Relaxed structures: P63mc AlN(10-10) on R-3m CuGaO2(11-20)

4 cells of AlN(10-10) on 2 of CuGaO2(11-20), with [1-210] along [1-10-1]; the film is strained by −1.2% and −3.7% in the plane and +1.6% along its normal. The learned potential PET-MAD placed the film on the substrate, for up to three pairs of terminations. DFT then relaxed up to 6 Å on each side of the interface, with the rest of the substrate held and the rest of the film rigid, and the same atoms of each slab alone.

The strained slab of P63mc AlN(10-10) alone (56 Al and 56 N atoms), relaxed in r2SCAN+rVV10:
112
Lattice="1.7089 5.7267 0 -10.2537 0 0 0 0 30.72" pbc="T T F"
N -1.941 1.296 6.708
N -6.641 2.728 6.708
N -1.087 4.16 6.708
N -5.786 5.591 6.708
Al -0.281 0.789 6.939
Al -4.981 2.22 6.939
Al 0.573 3.652 6.939
Al -4.127 5.084 6.939
Al -2.913 0.028 7.552
Al -7.612 1.46 7.552
Al -2.058 2.891 7.552
Al -6.758 4.323 7.552
N -4.704 0.578 7.653
N -9.404 2.009 7.653
N -3.85 3.441 7.653
N -8.55 4.873 7.653
N -7.081 1.301 9.417
N -1.527 2.732 9.417
N -6.227 4.164 9.417
N -0.672 5.596 9.417
Al -5.296 0.755 9.473
Al 0.258 2.187 9.473
Al -4.442 3.618 9.473
Al 1.112 5.05 9.473
Al -8.053 0.033 10.355
N -9.852 0.583 10.384
Al -2.498 1.464 10.355
N -4.298 2.015 10.384
Al -7.198 2.896 10.355
N -8.998 3.447 10.384
Al -1.644 4.327 10.355
N -3.444 4.878 10.384
Al -0.159 0.752 12.168
N -1.953 1.301 12.154
Al -4.859 2.184 12.168
N -6.653 2.732 12.154
Al 0.695 3.615 12.168
N -1.099 4.164 12.154
Al -4.004 5.047 12.168
N -5.798 5.596 12.154
Al -2.936 0.036 13.098
N -4.731 0.585 13.111
Al -7.636 1.468 13.098
N -9.431 2.017 13.111
Al -2.082 2.9 13.098
N -3.877 3.448 13.111
Al -6.782 4.331 13.098
N -8.576 4.88 13.111
Al -5.286 0.752 14.895
N -7.08 1.301 14.882
Al 0.268 2.184 14.895
N -1.526 2.732 14.882
Al -4.431 3.615 14.895
N -6.226 4.164 14.882
Al 1.123 5.047 14.895
N -0.672 5.596 14.882
Al -8.063 0.036 15.825
N -9.858 0.585 15.839
Al -2.509 1.468 15.825
N -4.304 2.017 15.839
Al -7.209 2.9 15.825
N -9.003 3.448 15.839
Al -1.655 4.331 15.825
N -3.449 4.88 15.839
Al -0.159 0.752 17.623
N -1.953 1.301 17.609
Al -4.859 2.184 17.623
N -6.653 2.732 17.609
Al 0.695 3.615 17.623
N -1.099 4.164 17.609
Al -4.004 5.047 17.623
N -5.798 5.596 17.609
Al -2.936 0.036 18.553
N -4.731 0.585 18.566
Al -7.636 1.468 18.553
N -9.431 2.017 18.566
Al -2.082 2.9 18.553
N -3.877 3.448 18.566
Al -6.782 4.331 18.553
N -8.576 4.88 18.566
N -7.074 1.298 20.336
N -1.52 2.73 20.336
N -6.22 4.162 20.336
N -0.666 5.593 20.336
Al -5.277 0.749 20.357
Al 0.277 2.18 20.357
Al -4.423 3.612 20.357
Al 1.131 5.044 20.357
Al -8.077 0.04 21.239
Al -2.523 1.472 21.239
Al -7.222 2.903 21.239
Al -1.668 4.335 21.239
N -9.86 0.585 21.293
N -4.306 2.017 21.293
N -9.005 3.449 21.293
N -3.451 4.88 21.293
N -1.929 1.294 23.064
N -6.628 2.725 23.064
N -1.074 4.157 23.064
N -5.774 5.589 23.064
Al -0.137 0.744 23.155
Al -4.837 2.176 23.155
Al 0.717 3.608 23.155
Al -3.982 5.039 23.155
Al -3.058 0.073 23.773
Al -7.758 1.505 23.773
Al -2.204 2.936 23.773
Al -6.903 4.368 23.773
N -4.719 0.58 23.997
N -9.419 2.012 23.997
N -3.865 3.443 23.997
N -8.564 4.875 23.997
